Relaxed point defects in InGa3Te4 (P2/m)

Each is one defect in a periodic cell, named by the atoms that it adds and removes. Nearby atoms may have rearranged, and its site needn't be the most stable one. Unless it was free, the lattice is the bulk crystal's, which may come from another functional.

Te in place of one Ga atom (Ga17In6Te25, charge -4, atomic moments summing to 0.6 μB), relaxed in r2SCAN+rVV10:
48
Lattice="5.8374 0 -7.7662 0 -12.3769 0 -10.0953 0 -8.1704" pbc="T T T"
Te -3.947 -0.52 -11.5
Te -4.13 -7.949 -11.096
Te -4.339 -4.15 -10.615
Te -0.541 -2.301 -10.612
Te -0.861 -10.377 -10.407
Te -8.43 -10.226 -10.298
Te -8.029 -1.947 -10.277
Te -0.837 -6.346 -10.195
Te -8.049 -6.158 -10.234
Te 2.99 -4.116 -9.681
Ga -5.361 -1.834 -9.731
Te 2.822 -12.352 -9.614
Te 2.815 -8.222 -9.571
Ga -5.417 -6.328 -9.569
Ga -2.09 -0.306 -9.532
Ga -1.972 -4.161 -9.319
Ga -2.841 -9.068 -9.095
Ga 1.335 -6.086 -8.87
Ga 1.38 -2.117 -8.871
Te -4.79 -10.889 -8.834
Ga 1.245 -10.296 -8.827
In -8.798 -12.252 -8.484
In -8.805 -8.235 -8.457
In -8.684 -4.034 -8.491
In 4.493 -12.358 -7.273
In 4.489 -8.205 -7.255
In 4.59 -4.111 -7.32
Ga -5.485 -1.799 -7.298
Ga -5.568 -6.21 -7.164
Ga -2.293 -12.05 -7.039
Ga -2.214 -3.983 -6.875
Ga -2.368 -8.342 -6.755
Ga -5.605 -10.231 -6.538
Ga 1.196 -6.105 -6.471
Ga 1.116 -2.02 -6.467
Ga 1.174 -10.349 -6.417
Te -6.877 -4.016 -6.349
Te -7.147 -8.106 -6.117
Te -7.135 -0.01 -6.129
Te -3.418 -6.091 -5.654
Te -3.393 -1.875 -5.711
Te 3.632 -2.089 -5.599
Te 3.676 -10.281 -5.508
Te 3.694 -6.11 -5.524
Te -0.044 -8.21 -5.36
Te 0.029 -12.367 -5.193
Te -0.058 -4.076 -5.241
Te -3.461 -10.152 -5.067
